Relaxed structures from a DFT study of gaseous SnMe3(OSiH3); name: trimethyl(siloxo)tin

They can include metastable forms and fragments. An ion may have rearranged or come apart. Learned potentials proposed many of the starting structures.

The neutral form of SnMe3(OSiH3) (3 C, 12 H, 1 O, 1 Si and 1 Sn atoms, singlet), relaxed in ωB97X-D3(BJ):
18
pbc="F F F"
Sn 0.026 -0.255 0.496
C -1.962 -0.492 -0.214
H -2.285 0.418 -0.742
H -2.657 -0.677 0.618
H -2.015 -1.34 -0.912
C 0.857 -1.994 1.374
H 1.928 -1.837 1.568
H 0.357 -2.234 2.324
H 0.746 -2.849 0.691
C 0.304 1.517 1.63
H -0.274 1.482 2.566
H -0.027 2.388 1.046
H 1.368 1.643 1.878
Si 0.728 0.845 -2.468
O 1.123 0.01 -1.134
H -0.106 0.035 -3.405
H 1.956 1.275 -3.19
H -0.067 2.065 -2.125

The cation of SnMe3(OSiH3) (3 C, 12 H, 1 O, 1 Si and 1 Sn atoms, charge +1, doublet), relaxed in ωB97X-D3(BJ):
18
pbc="F F F"
Sn -0.176 0.571 0.361
C -2.099 0.4 -0.462
H -2.819 0.335 0.368
H -2.154 -0.518 -1.061
H -2.328 1.28 -1.078
C 0.852 2.147 1.278
H 0.374 2.348 2.249
H 0.812 3.052 0.657
H 1.891 1.831 1.442
C 1.148 0.432 -1.737
H 2.134 0.321 -1.27
H 0.678 -0.464 -2.156
H 0.879 1.407 -2.162
Si 0.153 -2.685 0.714
O 0.532 -1.088 0.996
H -1.271 -2.754 0.289
H 1.017 -3.172 -0.39
H 0.376 -3.443 1.961

The anion of SnMe3(OSiH3) (3 C, 12 H, 1 O, 1 Si and 1 Sn atoms, charge -1, doublet), relaxed in ωB97X-D3(BJ):
18
pbc="F F F"
Sn -0.307 -0.121 -0.007
C -2.417 -0.643 0.636
H -3.102 0.2 0.443
H -2.4 -0.858 1.72
H -2.781 -1.531 0.094
C 0.678 -1.863 0.834
H 1.766 -1.693 0.844
H 0.327 -2.039 1.866
H 0.472 -2.77 0.241
C 0.072 1.414 1.482
H -0.279 1.079 2.473
H -0.446 2.355 1.231
H 1.154 1.614 1.527
Si 1.439 0.951 -2.629
O 1.53 0.427 -1.124
H 0.932 -0.048 -3.636
H 2.792 1.359 -3.156
H 0.572 2.166 -2.841

The neutral form of SnMe2(OSiH3) (2 C, 9 H, 1 O, 1 Si and 1 Sn atoms, doublet), relaxed in ωB97X-D3(BJ):
14
pbc="F F F"
Sn 0.643 0.105 0.826
C 1.635 -0.704 -0.901
H 1.852 0.095 -1.623
H 0.959 -1.438 -1.366
H 2.574 -1.201 -0.617
C -0.12 -1.429 2.116
H 0.7 -2.013 2.558
H -0.726 -0.986 2.917
H -0.756 -2.091 1.508
Si -1.355 1.938 -1.086
O -1.04 0.845 0.077
H -2.408 1.425 -2.004
H -0.133 2.228 -1.898
H -1.826 3.227 -0.507

The cation of SnMe2(OSiH3) (2 C, 9 H, 1 O, 1 Si and 1 Sn atoms, charge +1, singlet), relaxed in ωB97X-D3(BJ):
14
pbc="F F F"
Sn 0.252 -0.506 0.449
C 1.758 -0.593 -1.001
H 2.202 0.41 -1.092
H 1.291 -0.86 -1.962
H 2.522 -1.331 -0.727
C -0.218 -1.472 2.239
H 0.675 -1.93 2.685
H -0.664 -0.728 2.914
H -0.965 -2.251 2.016
Si -1.392 1.901 -1.15
O -1.08 0.785 0.067
H -2.69 1.548 -1.76
H -0.291 1.783 -2.144
H -1.401 3.244 -0.536

The anion of SnMe2(OSiH3) (2 C, 9 H, 1 O, 1 Si and 1 Sn atoms, charge -1, singlet), relaxed in ωB97X-D3(BJ):
14
pbc="F F F"
Sn 1.13 0.479 1.228
C 1.638 -0.481 -0.713
H 2.136 0.221 -1.403
H 0.745 -0.892 -1.216
H 2.335 -1.319 -0.522
C -0.246 -1.162 1.8
H 0.329 -2.087 1.994
H -0.816 -0.917 2.713
H -0.961 -1.364 0.983
Si -1.227 1.496 -0.939
O -0.416 1.672 0.423
H -1.819 0.132 -1.16
H -0.431 1.78 -2.183
H -2.397 2.441 -1.006
